Relaxed structures from a DFT study of C on Se's site in free-standing monolayer SnSe (puckered)

They can include metastable forms and reference structures, such as a clean host or a free molecule. Learned potentials proposed many of the starting structures, and made any amorphous part.

A slab (CSe49Sn50, charge -1, net moment 1 μB), relaxed in r2SCAN+rVV10:
100
Lattice="20.8404 0 0 0 22.4615 0 0 0 19" pbc="T T F"
Sn 0.327 0.275 7.645
Sn 12.463 13.393 8.036
Sn 16.619 0.069 8.145
Sn 12.509 4.537 8.128
Sn 16.691 4.567 8.122
Sn 8.266 8.954 8.132
Sn 16.697 8.987 8.107
Sn 12.508 9.052 8.121
Sn 8.292 13.547 8.123
Sn 16.681 13.507 8.124
Sn 8.344 17.974 8.135
Sn 12.485 18.029 8.135
Sn 8.326 0.029 8.205
Sn 12.498 0.078 8.176
Se 18.737 2.709 8.208
Sn 0.001 4.468 8.206
Sn 8.35 4.57 8.183
Sn 0.01 9.017 8.165
Sn 4.131 9.014 8.173
Sn 0.007 13.548 8.17
Sn 4.147 13.577 8.173
Sn 16.647 17.963 8.238
Sn 4.248 22.457 8.235
Sn 4.135 4.464 8.287
Se 10.364 11.56 8.281
Se 14.585 11.578 8.298
Se 14.58 16.15 8.344
Sn 4.151 18.074 8.263
Sn 20.8 18.063 8.282
Se 10.428 2.676 8.419
Se 14.585 2.673 8.386
Se 6.136 7.029 8.389
Se 18.796 7.113 8.395
Se 10.387 7.166 8.362
Se 14.597 7.165 8.378
Se 2.083 11.667 8.404
Se 6.212 11.699 8.381
Se 18.771 11.665 8.377
Se 6.258 16.127 8.367
Se 10.461 16.127 8.351
Se 18.712 16.097 8.386
Se 14.586 20.647 8.409
Se 10.417 20.656 8.413
Se 6.262 2.715 8.467
Se 2.083 7.178 8.455
Se 2.033 16.201 8.454
Se 6.294 20.578 8.496
Se 2.119 20.713 8.471
Se 1.896 2.392 8.727
Se 18.841 20.84 8.709
C 20.057 22.208 9.518
Sn 19.221 1.509 10.623
Se 12.482 13.785 10.687
Se 12.533 0.443 10.834
Se 16.668 0.457 10.792
Se 16.686 4.879 10.79
Se 8.348 4.952 10.841
Se 12.513 4.952 10.781
Se 4.176 9.433 10.826
Se 8.265 9.373 10.774
Se 12.477 9.41 10.77
Se 16.683 9.405 10.757
Se 20.832 9.423 10.823
Se 16.623 13.848 10.774
Se 8.351 13.881 10.762
Se 20.832 13.906 10.832
Se 4.143 13.954 10.833
Se 8.404 18.311 10.802
Se 12.503 18.416 10.797
Sn 0.892 21.42 10.79
Se 4.346 0.367 10.9
Se 8.364 0.45 10.854
Se 4.084 4.827 10.916
Se 20.825 4.893 10.855
Se 4.228 18.259 10.903
Se 16.557 18.29 10.908
Se 20.682 18.286 10.94
Sn 10.439 6.831 11.035
Sn 14.645 6.774 11.043
Sn 6.237 11.306 11.044
Sn 10.363 11.277 10.962
Sn 14.594 11.278 10.979
Sn 18.744 11.283 11.042
Sn 14.545 15.646 11.012
Sn 10.396 15.691 11.013
Sn 6.285 2.311 11.145
Sn 10.44 2.303 11.085
Sn 14.65 2.369 11.058
Sn 2.016 6.733 11.121
Sn 6.18 6.724 11.069
Sn 18.774 6.731 11.07
Sn 2.079 11.288 11.064
Sn 2.068 15.815 11.112
Sn 18.808 15.826 11.068
Sn 6.147 15.935 11.06
Sn 10.414 20.249 11.072
Sn 14.538 20.292 11.074
Sn 6.228 20.105 11.159
Sn 18.625 20.046 11.283
Sn 2.027 1.756 11.355

A slab (CSe49Sn50, charge -1, net moment 1 μB), relaxed in HSE06:
100
Lattice="20.9809 0 0 0 22.5508 0 0 0 19" pbc="T T F"
Sn 16.752 0.06 8.012
Sn 8.407 18.026 8.046
Sn 16.767 18.061 8.039
Sn 4.214 22.54 8.01
Sn 8.378 0.024 8.067
Sn 12.574 0.045 8.055
Sn 20.959 0.015 8.15
Sn 4.184 4.545 8.051
Sn 8.379 4.544 8.095
Sn 20.969 4.459 8.058
Sn 12.605 4.561 8.117
Sn 0.004 9.032 8.127
Sn 12.61 9.036 8.124
Sn 16.803 9.009 8.122
Sn 4.183 9.057 8.123
Sn 8.394 9.068 8.121
Sn 12.604 13.511 8.076
Sn 16.796 13.542 8.099
Sn 4.184 13.601 8.122
Sn 8.392 13.57 8.112
Sn 20.978 13.571 8.105
Sn 4.19 18.076 8.127
Sn 12.578 18.061 8.06
Sn 20.96 18.132 8.05
Se 2.126 2.662 8.164
Se 6.285 2.663 8.243
Sn 16.876 4.459 8.172
Se 6.319 16.161 8.226
Se 10.512 16.155 8.245
Se 14.692 16.195 8.248
Se 18.877 16.215 8.242
Se 6.312 20.666 8.222
Se 10.489 20.718 8.232
Se 14.66 20.711 8.203
Se 18.858 20.738 8.173
Se 10.489 2.684 8.257
Se 14.707 2.675 8.274
Se 14.726 7.129 8.305
Se 2.092 7.165 8.305
Se 6.298 7.202 8.294
Se 10.486 7.179 8.302
Se 18.909 7.155 8.317
Se 10.526 11.648 8.254
Se 2.096 11.707 8.302
Se 6.26 11.712 8.297
Se 14.722 11.654 8.295
Se 18.89 11.68 8.296
Se 2.051 16.232 8.265
Se 2.085 20.719 8.279
Se 18.966 2.547 8.436
C 0.218 0.446 10.272
Se 4.184 0.33 10.657
Se 16.799 0.331 10.668
Se 8.373 0.417 10.722
Se 12.593 0.417 10.718
Se 0.018 4.825 10.723
Se 4.2 4.892 10.716
Se 8.429 13.899 10.749
Se 12.615 13.922 10.733
Se 8.421 18.431 10.702
Se 12.586 18.467 10.708
Se 16.752 18.479 10.703
Se 20.914 18.618 10.685
Sn 1.86 2.011 10.779
Se 8.377 4.903 10.759
Se 12.593 4.906 10.779
Se 16.807 4.875 10.811
Se 0.011 9.44 10.785
Se 4.188 9.442 10.781
Se 12.6 9.415 10.774
Se 16.808 9.402 10.782
Se 8.383 9.471 10.777
Se 4.15 14.039 10.777
Se 16.798 13.974 10.752
Se 20.961 13.973 10.757
Se 4.284 18.312 10.766
Sn 18.775 20.339 10.847
Sn 14.763 2.244 10.926
Sn 6.224 2.261 10.901
Sn 10.47 2.282 10.915
Sn 6.257 6.77 10.949
Sn 10.468 11.365 10.929
Sn 10.468 15.768 10.914
Sn 14.675 15.81 10.913
Sn 2.066 15.898 10.929
Sn 18.883 15.862 10.907
Sn 6.182 16.005 10.92
Sn 6.247 20.243 10.895
Sn 10.49 20.328 10.895
Sn 14.666 20.392 10.875
Sn 1.423 21.131 10.865
Sn 19.429 1.67 10.99
Sn 2.084 6.708 10.957
Sn 18.916 6.702 10.971
Sn 10.494 6.775 10.959
Sn 14.729 6.766 10.97
Sn 2.093 11.314 10.961
Sn 6.291 11.333 10.957
Sn 14.689 11.26 10.958
Sn 18.889 11.296 10.958

A slab (CSe49Sn50, charge -1, net moment 1 μB), relaxed in HSE06:
100
Lattice="20.9809 0 0 0 22.5508 0 0 0 19" pbc="T T F"
Sn 0 18.032 8.024
Sn 4.203 22.544 7.984
Sn 16.778 22.544 7.985
Sn 8.396 0.01 8.058
Sn 12.586 0.009 8.059
Sn 0.001 4.476 8.051
Sn 4.16 4.514 8.098
Sn 8.371 4.528 8.113
Sn 12.61 4.528 8.113
Sn 16.822 4.514 8.098
Sn 0 13.55 8.141
Sn 4.203 13.55 8.144
Sn 16.778 13.551 8.144
Sn 4.17 18.092 8.112
Sn 8.386 18.057 8.095
Sn 12.595 18.057 8.095
Sn 16.812 18.092 8.113
Se 2.08 20.682 8.147
Se 18.902 20.682 8.148
Sn 0.001 0.021 8.176
Se 6.279 2.644 8.249
Se 14.703 2.644 8.249
Sn 0 9.033 8.151
Sn 4.196 9.049 8.16
Sn 16.786 9.049 8.16
Sn 8.396 9.054 8.165
Sn 12.585 9.053 8.165
Sn 8.391 13.588 8.167
Sn 12.59 13.588 8.167
Se 6.32 20.662 8.192
Se 10.491 20.689 8.249
Se 14.662 20.662 8.193
Se 2.115 2.663 8.278
Se 10.491 2.672 8.254
Se 18.867 2.663 8.277
Se 2.1 7.175 8.328
Se 6.309 7.199 8.336
Se 10.491 7.164 8.337
Se 14.672 7.199 8.336
Se 18.881 7.175 8.328
Se 2.1 11.682 8.336
Se 6.301 11.681 8.35
Se 14.681 11.681 8.35
Se 18.881 11.682 8.336
Se 2.104 16.171 8.274
Se 6.262 16.215 8.315
Se 10.491 16.159 8.287
Se 14.72 16.215 8.316
Se 18.877 16.172 8.274
Se 10.491 11.732 8.358
C 0.001 0.672 10.222
Se 4.202 0.275 10.634
Se 16.779 0.274 10.635
Se 8.384 0.395 10.717
Se 12.597 0.396 10.717
Se 0 4.828 10.723
Se 0 18.459 10.668
Se 8.387 18.452 10.741
Se 12.594 18.452 10.741
Se 4.205 4.887 10.76
Se 8.379 4.872 10.778
Se 12.602 4.872 10.778
Se 16.776 4.887 10.759
Se 0 9.426 10.812
Se 4.196 9.422 10.824
Se 8.41 9.444 10.826
Se 12.572 9.444 10.826
Se 16.785 9.422 10.824
Se 0 13.959 10.797
Se 4.19 13.962 10.799
Se 8.375 13.99 10.823
Se 12.607 13.991 10.823
Se 16.792 13.962 10.799
Se 4.12 18.543 10.766
Se 16.862 18.543 10.767
Sn 2.012 20.433 10.81
Sn 18.97 20.433 10.811
Sn 1.72 1.891 10.881
Sn 19.263 1.891 10.88
Sn 6.214 2.209 10.899
Sn 14.768 2.209 10.899
Sn 10.491 2.264 10.912
Sn 2.093 15.842 10.943
Sn 18.889 15.842 10.944
Sn 10.491 20.304 10.917
Sn 6.234 20.394 10.877
Sn 14.747 20.394 10.878
Sn 2.084 6.694 10.977
Sn 6.261 6.745 10.991
Sn 10.491 6.73 10.986
Sn 14.721 6.745 10.991
Sn 18.897 6.694 10.977
Sn 2.096 11.29 10.998
Sn 6.295 11.298 11.007
Sn 10.491 11.32 11.016
Sn 14.686 11.298 11.008
Sn 18.886 11.29 10.998
Sn 6.285 15.852 10.978
Sn 10.491 15.887 10.959
Sn 14.696 15.852 10.979

A slab (CSe49Sn50, charge -2), relaxed in r2SCAN+rVV10:
100
Lattice="20.8404 0 0 0 22.4615 0 0 0 19" pbc="T T F"
Sn 8.35 0.047 8.049
Sn 0.029 4.422 8.02
Sn 16.688 4.536 8.025
Sn 4.179 18.036 8.045
Sn 0.04 18.081 8.028
Sn 16.686 22.347 7.993
Sn 4.162 22.455 7.981
Sn 12.526 0.025 8.063
Sn 20.809 0.046 8.066
Se 18.717 2.666 8.081
Sn 8.302 4.545 8.103
Sn 12.529 4.535 8.075
Sn -0.001 9.021 8.1
Sn 4.153 8.996 8.107
Sn 8.312 9.029 8.122
Sn 16.692 9.045 8.101
Sn 12.503 9.065 8.114
Sn 4.17 13.526 8.092
Sn 8.332 13.478 8.08
Sn 0.012 13.552 8.094
Sn 12.528 13.569 8.118
Sn 16.688 13.592 8.115
Sn 12.504 17.937 8.054
Sn 8.347 17.986 8.067
Sn 4.045 4.419 8.164
Sn 16.756 18.095 8.158
Se 6.228 2.666 8.321
Se 10.419 2.691 8.303
Se 14.596 2.668 8.275
Se 2.064 7.157 8.343
Se 10.425 7.181 8.344
Se 14.587 7.202 8.33
Se 18.763 7.166 8.324
Se 6.225 11.627 8.349
Se 10.393 11.617 8.315
Se 2.084 11.666 8.334
Se 14.629 11.697 8.345
Se 18.766 11.694 8.34
Se 6.263 16.138 8.316
Se 10.394 16.08 8.326
Se 14.546 16.084 8.3
Se 2.119 16.154 8.276
Se 18.814 16.186 8.316
Se 2.13 20.597 8.295
Se 6.301 20.615 8.261
Se 14.537 20.554 8.279
Se 10.423 20.651 8.295
Se 2.016 2.539 8.446
Se 6.216 7.125 8.352
Se 18.678 20.492 8.385
C 20.614 0.371 10.224
Se 4.159 0.312 10.629
Se 16.669 0.323 10.635
Se 8.334 0.435 10.708
Se 12.527 0.436 10.712
Sn 19.022 1.96 10.714
Se 20.818 4.829 10.697
Se 12.52 4.912 10.736
Se 16.683 4.882 10.696
Se 0.03 13.942 10.744
Se 4.164 13.926 10.744
Se 8.316 13.862 10.74
Se 4.223 18.398 10.714
Se 8.347 18.402 10.712
Se 12.468 18.359 10.708
Se 0.079 18.464 10.665
Se 4.128 4.857 10.807
Se 8.327 4.907 10.762
Se 4.142 9.391 10.765
Se 8.324 9.394 10.77
Se 16.689 9.433 10.757
Se 20.834 9.428 10.758
Se 12.526 9.45 10.768
Se 12.472 13.84 10.762
Se 16.725 13.994 10.769
Se 16.593 18.245 10.803
Sn 14.688 2.255 10.93
Sn 2.081 15.847 10.942
Sn 6.265 20.324 10.935
Sn 1.477 1.567 11.019
Sn 6.145 2.224 10.966
Sn 10.443 2.285 10.957
Sn 2.032 6.682 10.996
Sn 6.191 6.739 11.011
Sn 18.782 6.692 10.977
Sn 10.416 6.77 10.995
Sn 14.641 6.753 10.979
Sn 6.247 11.24 11.009
Sn 2.08 11.279 10.994
Sn 10.447 11.335 10.983
Sn 14.603 11.319 10.999
Sn 18.767 11.299 10.995
Sn 10.446 15.706 10.989
Sn 6.268 15.752 10.973
Sn 18.806 15.869 10.978
Sn 14.707 15.957 10.981
Sn 2.168 20.229 10.95
Sn 10.426 20.249 10.954
Sn 14.645 20.175 10.954
Sn 19.446 21.05 10.989

A slab (CSe49Sn50, charge -2), relaxed in r2SCAN+rVV10:
100
Lattice="20.8404 0 0 0 22.4615 0 0 0 19" pbc="T T F"
Sn 16.749 18.044 7.913
Se 18.399 20.262 7.867
Sn 16.575 22.371 7.986
Sn 12.461 0.047 8.105
Sn 20.78 4.333 8.133
Sn 16.724 9.024 8.137
Sn 0.046 13.572 8.11
Sn 12.592 13.571 8.107
Sn 16.783 13.613 8.086
Sn 8.29 17.949 8.124
Sn 12.401 17.861 8.062
Sn 0.136 18.145 8.088
Sn 0.009 22.453 8.112
Sn 4.234 0.075 8.161
Sn 8.335 0.056 8.165
Sn 16.775 4.421 8.214
Sn 12.567 4.57 8.178
Sn 8.433 4.674 8.219
Sn 4.097 8.93 8.222
Sn 20.828 9.021 8.185
Sn 8.442 9.129 8.234
Sn 12.635 9.115 8.187
Sn 8.251 13.418 8.176
Sn 4.151 13.556 8.192
Se 18.878 16.25 8.234
Sn 4.18 18.096 8.221
Sn 4.227 4.605 8.25
Se 14.701 11.745 8.339
Se 14.279 15.805 8.272
Se 2.128 16.167 8.332
Se 10.384 20.645 8.34
Se 14.46 20.593 8.264
Se 1.874 2.373 8.4
Se 18.76 2.527 8.434
Se 10.45 2.738 8.437
Se 14.594 2.663 8.356
Se 6.363 2.826 8.437
Se 14.654 7.166 8.431
Se 18.762 7.152 8.403
Se 10.537 7.277 8.446
Se 10.178 11.327 8.386
Se 6.161 11.606 8.444
Se 2.075 11.663 8.401
Se 18.8 11.693 8.362
Se 6.255 16.084 8.363
Se 10.326 16.058 8.357
Se 6.292 20.645 8.438
Se 2.254 20.678 8.435
Se 5.98 6.88 8.498
Se 2.012 7.127 8.46
C 20.4 22.163 10.228
Se 16.413 18.094 10.58
Sn 18.911 20.518 10.582
Se 16.656 0.257 10.674
Se 20.838 14.002 10.748
Se 16.777 14.051 10.724
Se 12.434 18.347 10.703
Se 0.078 18.486 10.725
Se 8.391 0.45 10.821
Se 12.528 0.393 10.771
Se 4.306 0.547 10.828
Se 12.58 4.933 10.841
Se 20.752 4.854 10.804
Se 20.819 9.443 10.84
Se 12.639 9.541 10.834
Se 16.725 9.469 10.784
Se 12.287 13.612 10.77
Se 8.281 13.827 10.808
Se 4.117 13.966 10.841
Se 8.357 18.348 10.787
Se 3.877 4.604 10.93
Se 16.702 4.848 10.868
Se 8.471 5.066 10.887
Se 8.091 9.163 10.902
Se 4.07 9.416 10.871
Sn 14.707 15.905 10.928
Sn 18.858 16.001 10.921
Se 4.252 18.27 10.866
Sn 14.58 20.156 10.926
Sn 19.326 1.462 10.985
Sn 14.723 2.194 10.999
Sn 2.212 2.375 11.032
Sn 18.787 11.35 11.029
Sn 10.531 11.418 11.043
Sn 14.712 11.402 11.013
Sn 10.337 15.621 11.025
Sn 2.072 15.919 11.007
Sn 10.421 20.229 10.998
Sn 1.362 21.1 11.017
Sn 10.498 2.275 11.08
Sn 6.367 2.362 11.086
Sn 1.954 6.65 11.112
Sn 18.746 6.731 11.065
Sn 14.699 6.755 11.09
Sn 6.396 6.921 11.133
Sn 10.587 6.878 11.102
Sn 6.17 11.221 11.102
Sn 2.043 11.329 11.063
Sn 6.132 15.916 11.052
Sn 6.225 20.153 11.09

A slab (CSe49Sn50, charge -2), relaxed in HSE06:
100
Lattice="20.9809 0 0 0 22.5508 0 0 0 19" pbc="T T F"
Se 18.839 2.671 8.02
Sn 0.025 4.43 8.036
Sn 16.792 4.541 8.033
Sn 16.793 22.424 8.025
Sn 4.19 22.533 8.037
Sn 8.405 0.029 8.084
Sn 12.607 0.006 8.092
Sn 20.938 0.058 8.069
Sn 8.354 4.544 8.131
Sn 12.606 4.535 8.1
Sn -0.001 9.041 8.128
Sn 4.18 9.016 8.134
Sn 8.371 9.054 8.147
Sn 12.584 9.085 8.137
Sn 16.802 9.068 8.13
Sn 8.386 13.511 8.112
Sn 0.011 13.595 8.132
Sn 4.195 13.565 8.129
Sn 8.404 18.041 8.106
Sn 12.589 17.987 8.095
Sn 0.042 18.139 8.086
Sn 4.209 18.091 8.078
Se 14.688 2.664 8.235
Sn 4.076 4.426 8.186
Sn 12.614 13.61 8.156
Sn 16.801 13.632 8.154
Se 2.139 16.198 8.243
Sn 16.877 18.165 8.202
Se 2.145 20.66 8.241
Se 6.342 20.676 8.228
Se 6.266 2.661 8.285
Se 10.484 2.682 8.266
Se 6.258 7.142 8.311
Se 2.076 7.168 8.304
Se 10.495 7.195 8.304
Se 14.683 7.217 8.285
Se 18.889 7.181 8.285
Se 10.459 11.645 8.271
Se 2.096 11.699 8.3
Se 6.266 11.652 8.307
Se 14.731 11.727 8.309
Se 18.893 11.726 8.306
Se 10.464 16.121 8.29
Se 14.641 16.129 8.269
Se 6.308 16.183 8.279
Se 18.938 16.238 8.288
Se 14.633 20.617 8.252
Se 18.803 20.565 8.337
Se 10.491 20.714 8.263
Se 2.027 2.537 8.407
C 20.726 0.378 10.22
Se 4.191 0.288 10.685
Se 16.784 0.311 10.668
Se 8.387 0.416 10.742
Se 12.609 0.422 10.738
Sn 19.132 1.976 10.66
Se 20.955 4.828 10.712
Se 16.788 4.89 10.703
Se 12.547 18.412 10.75
Se 0.096 18.507 10.718
Se 4.25 18.454 10.747
Se 8.407 18.456 10.75
Se 4.164 4.876 10.824
Se 8.383 4.914 10.787
Se 12.601 4.914 10.759
Se 4.167 9.408 10.792
Se 8.377 9.414 10.794
Se 20.974 9.448 10.785
Se 12.612 9.472 10.791
Se 16.801 9.451 10.786
Se 8.366 13.894 10.773
Se 12.537 13.861 10.799
Se 0.03 13.985 10.782
Se 4.195 13.962 10.778
Se 16.842 14.034 10.807
Se 16.677 18.284 10.844
Sn 6.188 2.214 10.931
Sn 10.512 2.279 10.92
Sn 14.781 2.252 10.889
Sn 18.905 6.7 10.934
Sn 14.734 6.765 10.933
Sn 10.52 11.366 10.937
Sn 6.305 15.795 10.935
Sn 2.091 15.903 10.91
Sn 18.932 15.916 10.949
Sn 14.809 16.006 10.948
Sn 14.728 20.234 10.928
Sn 2.185 20.29 10.894
Sn 10.492 20.314 10.922
Sn 6.307 20.392 10.9
Sn 19.563 21.145 10.943
Sn 1.459 1.57 10.98
Sn 2.046 6.691 10.955
Sn 6.238 6.761 10.97
Sn 10.484 6.78 10.953
Sn 2.093 11.306 10.957
Sn 6.287 11.267 10.966
Sn 14.7 11.344 10.962
Sn 18.892 11.326 10.958
Sn 10.508 15.743 10.953

A slab (CSe49Sn50, charge -2), relaxed in HSE06:
100
Lattice="20.9809 0 0 0 22.5508 0 0 0 19" pbc="T T F"
Se 18.515 20.343 7.869
Sn 16.877 18.115 7.975
Sn 12.472 17.924 8.134
Sn 16.677 22.445 8.051
Sn 8.382 0.046 8.245
Sn 12.542 0.039 8.175
Sn 4.247 0.066 8.25
Sn 20.919 4.332 8.202
Sn 12.654 4.576 8.239
Sn 12.717 9.142 8.232
Sn 16.838 9.053 8.194
Sn 20.969 9.051 8.249
Sn 8.3 13.464 8.242
Sn 0.048 13.626 8.187
Sn 12.691 13.632 8.169
Sn 16.897 13.661 8.152
Sn 8.343 18.017 8.209
Sn 0.135 18.218 8.17
Sn -0.001 22.53 8.158
Sn 16.889 4.432 8.273
Sn 4.268 4.627 8.318
Sn 8.487 4.676 8.279
Sn 4.116 8.956 8.287
Sn 8.514 9.173 8.285
Se 14.807 11.793 8.335
Sn 4.176 13.612 8.272
Se 14.374 15.87 8.273
Se 19.014 16.314 8.252
Sn 4.207 18.162 8.314
Se 14.548 20.663 8.272
Se 1.888 2.381 8.426
Se 10.52 2.738 8.438
Se 14.695 2.669 8.362
Se 14.752 7.189 8.418
Se 18.889 7.178 8.404
Se 10.611 7.303 8.435
Se 10.25 11.371 8.375
Se 6.195 11.648 8.447
Se 2.088 11.709 8.411
Se 18.928 11.736 8.363
Se 6.296 16.147 8.384
Se 10.389 16.111 8.367
Se 2.139 16.234 8.357
Se 10.45 20.724 8.356
Se 18.884 2.527 8.458
Se 6.407 2.832 8.452
Se 6.021 6.906 8.497
Se 2.022 7.147 8.467
Se 6.326 20.716 8.466
Se 2.259 20.761 8.478
C 20.517 22.238 10.266
Se 16.523 18.164 10.643
Sn 19.028 20.595 10.589
Se 16.758 0.241 10.738
Se 12.613 0.393 10.839
Se 16.836 9.494 10.841
Se 12.378 13.658 10.832
Se 20.975 14.045 10.828
Se 16.887 14.101 10.791
Se 12.509 18.407 10.776
Se 0.067 18.567 10.806
Se 8.448 0.449 10.897
Se 4.338 0.559 10.912
Se 16.8 4.886 10.92
Se 20.889 4.871 10.868
Se 12.663 4.952 10.897
Se 8.534 5.087 10.943
Se 4.097 9.444 10.934
Se 20.957 9.475 10.903
Se 12.728 9.572 10.876
Se 8.353 13.847 10.873
Se 4.14 14.018 10.922
Sn 14.814 15.971 10.929
Sn 18.978 16.045 10.934
Se 8.419 18.414 10.871
Sn 14.665 20.225 10.932
Sn 19.453 1.451 11.008
Sn 14.823 2.196 11.005
Se 3.904 4.627 10.996
Se 8.149 9.199 10.952
Sn 14.804 11.429 11.007
Sn 18.91 11.384 11.026
Sn 10.607 11.469 11.033
Sn 10.403 15.659 11.032
Sn 2.082 15.969 11.029
Se 4.313 18.307 10.96
Sn 10.492 20.306 11.012
Sn 10.568 2.283 11.082
Sn 2.244 2.397 11.057
Sn 6.408 2.369 11.104
Sn 1.959 6.671 11.119
Sn 14.788 6.794 11.079
Sn 18.869 6.758 11.065
Sn 10.656 6.901 11.093
Sn 6.452 6.954 11.131
Sn 6.209 11.254 11.103
Sn 2.057 11.365 11.07
Sn 6.171 15.974 11.072
Sn 6.279 20.221 11.117
Sn 1.34 21.191 11.053

A slab (CSe49Sn50, charge +2), relaxed in HSE06:
100
Lattice="20.9809 0 0 0 22.5508 0 0 0 19" pbc="T T F"
Sn 0.259 0.436 7.607
Sn 20.934 18.127 8.245
Se 2.118 20.915 8.205
Sn 8.418 0.017 8.344
Sn 4.316 0.117 8.289
Sn 4.107 8.988 8.335
Sn 16.794 9.042 8.349
Sn 20.965 9.035 8.342
Sn 12.551 13.447 8.26
Sn 0 13.535 8.277
Sn 16.808 13.528 8.302
Sn 4.177 13.571 8.26
Sn 8.339 13.554 8.26
Sn 4.219 18.114 8.297
Sn 8.408 18.068 8.261
Sn 12.583 18.091 8.316
Sn 4.342 4.642 8.409
Sn 8.46 4.617 8.41
Sn 8.461 9.02 8.357
Sn 12.652 9.085 8.358
Se 10.419 11.537 8.448
Se 6.255 11.671 8.447
Se 6.323 16.187 8.405
Se 2.005 16.288 8.44
Sn 16.742 17.985 8.368
Sn 12.567 0.125 8.453
Se 18.73 2.592 8.482
Sn 20.892 4.53 8.481
Sn 12.601 4.571 8.5
Sn 16.809 4.624 8.46
Se 6.178 7.022 8.533
Se 10.573 7.145 8.528
Se 18.887 11.647 8.511
Se 2.101 11.668 8.487
Se 14.702 11.662 8.503
Se 10.544 16.221 8.455
Se 14.687 16.153 8.504
Se 18.877 16.205 8.528
Se 6.31 20.723 8.534
Se 14.832 2.586 8.573
Se 10.547 2.726 8.613
Se 6.387 2.755 8.578
Se 2.03 7.086 8.559
Se 14.701 7.169 8.608
Se 18.884 7.159 8.599
Se 10.547 20.728 8.55
Se 14.762 20.885 8.627
Se 1.87 2.524 8.664
Sn 16.639 0.316 8.809
Se 18.884 21.166 8.763
C 20.166 22.351 9.519
Sn 0.987 21.337 10.579
Sn 19.517 1.501 10.868
Se 12.54 13.844 10.927
Se 0.001 13.92 10.947
Se 8.398 13.904 10.903
Se 4.141 14.027 10.925
Se 4.263 18.311 10.949
Se 8.426 18.42 10.948
Se 20.923 18.758 10.883
Se 8.444 0.397 11.008
Se 4.278 0.499 10.974
Se 8.305 9.319 11.018
Se 0.019 9.429 11.012
Se 4.182 9.43 10.984
Se 16.788 9.444 11.015
Se 12.571 9.477 11.019
Se 16.797 13.924 10.989
Se 12.62 18.469 10.993
Se 12.635 0.479 11.127
Se 4.044 4.735 11.093
Se 12.649 4.914 11.144
Se 16.789 4.935 11.122
Se 20.922 4.922 11.123
Se 8.441 5.023 11.085
Sn 6.246 11.316 11.117
Sn 10.457 11.361 11.138
Sn 10.42 15.759 11.123
Sn 2.082 15.893 11.114
Sn 6.169 16.024 11.108
Se 16.693 18.388 11.057
Sn 6.372 6.873 11.217
Sn 10.555 6.864 11.232
Sn 2.086 11.337 11.169
Sn 14.689 11.317 11.195
Sn 18.903 11.314 11.191
Sn 14.635 15.724 11.178
Sn 18.891 15.764 11.194
Sn 6.244 20.207 11.206
Sn 10.472 20.327 11.221
Sn 6.384 2.291 11.254
Sn 10.5 2.289 11.303
Sn 2.322 2.418 11.32
Sn 14.718 2.469 11.329
Sn 2.013 6.757 11.253
Sn 14.759 6.849 11.299
Sn 18.88 6.835 11.294
Sn 14.615 20.351 11.295
Se 16.925 0.579 11.393
Sn 18.642 20.242 11.382

A slab (CSe49Sn50, charge +2), relaxed in HSE06:
100
Lattice="20.9809 0 0 0 22.5508 0 0 0 19" pbc="T T F"
Sn 0.224 0.561 7.368
Se 2.133 20.869 7.665
Sn 20.96 4.617 8.225
Sn 0.011 17.879 8.196
Se 18.895 2.757 8.313
Sn 16.652 0.166 8.397
Sn 16.729 4.67 8.436
Sn 16.782 9.026 8.433
Sn 0.017 13.497 8.449
Sn 12.563 4.556 8.544
Sn 0.019 9.092 8.45
Sn 4.207 9.081 8.513
Sn 12.561 13.446 8.503
Sn 16.758 13.487 8.483
Sn 4.233 13.563 8.529
Sn 16.746 18.031 8.531
Sn 12.538 0.078 8.6
Sn 8.432 4.547 8.645
Sn 4.33 4.694 8.647
Sn 8.386 9.011 8.612
Sn 12.575 9.035 8.571
Sn 8.409 13.555 8.58
Se 2.092 16.128 8.646
Sn 4.303 18.011 8.623
Sn 8.416 18.082 8.638
Sn 12.552 18.131 8.587
Se 18.936 20.925 8.645
Sn 8.311 0.053 8.72
Se 14.694 2.702 8.695
Se 14.69 7.136 8.703
Se 2.128 7.247 8.692
Se 18.91 7.167 8.654
Se 10.501 11.555 8.717
Se 14.671 11.59 8.734
Se 18.845 11.648 8.656
Se 2.143 11.65 8.695
Se 18.884 16.146 8.683
Se 14.68 16.241 8.727
Sn 4.059 0.023 8.798
Se 1.751 2.457 8.823
Se 10.509 2.654 8.837
Se 6.225 7.029 8.787
Se 10.448 7.112 8.808
Se 6.316 11.699 8.793
Se 6.378 16.127 8.754
Se 10.522 16.238 8.828
Se 14.717 20.77 8.771
Se 6.278 2.72 8.873
Se 10.443 20.765 8.875
Se 6.182 20.735 8.999
C 20.285 22.223 9.262
Sn 1.006 21.073 9.957
Sn 19.59 1.387 10.461
Se 0.159 18.777 10.807
Se 0.009 4.975 10.91
Se 17.108 0.563 11.056
Se 16.837 4.904 11.104
Se 16.809 9.358 11.116
Se 20.971 9.445 11.124
Se 20.949 13.826 11.118
Se 12.662 4.922 11.227
Se 12.566 9.336 11.246
Se 4.209 9.411 11.189
Se 8.487 13.835 11.231
Se 12.628 13.868 11.166
Se 16.789 13.925 11.166
Se 4.13 13.983 11.207
Se 16.799 18.429 11.203
Se 12.717 0.455 11.262
Se 4.087 4.921 11.289
Sn 18.848 6.829 11.323
Se 8.353 9.398 11.263
Sn 18.893 11.304 11.339
Sn 2.064 15.806 11.335
Se 4.266 18.159 11.289
Se 8.404 18.437 11.325
Se 12.628 18.536 11.267
Sn 18.722 20.31 11.3
Se 2.84 22.196 11.28
Se 8.429 0.547 11.375
Sn 14.824 2.434 11.359
Se 8.338 4.862 11.361
Sn 14.793 6.813 11.388
Sn 2.054 6.867 11.363
Sn 14.691 11.192 11.408
Sn 2.087 11.308 11.375
Sn 10.423 11.339 11.412
Sn 18.894 15.711 11.351
Sn 14.663 15.765 11.397
Sn 14.665 20.389 11.44
Sn 10.614 2.311 11.519
Sn 1.269 2.441 11.489
Sn 6.604 2.635 11.54
Sn 6.182 6.804 11.49
Sn 10.65 6.855 11.469
Sn 6.287 11.308 11.461
Sn 10.486 15.712 11.486
Sn 6.169 15.949 11.464
Sn 10.485 20.359 11.537
Sn 6.179 20.107 11.632
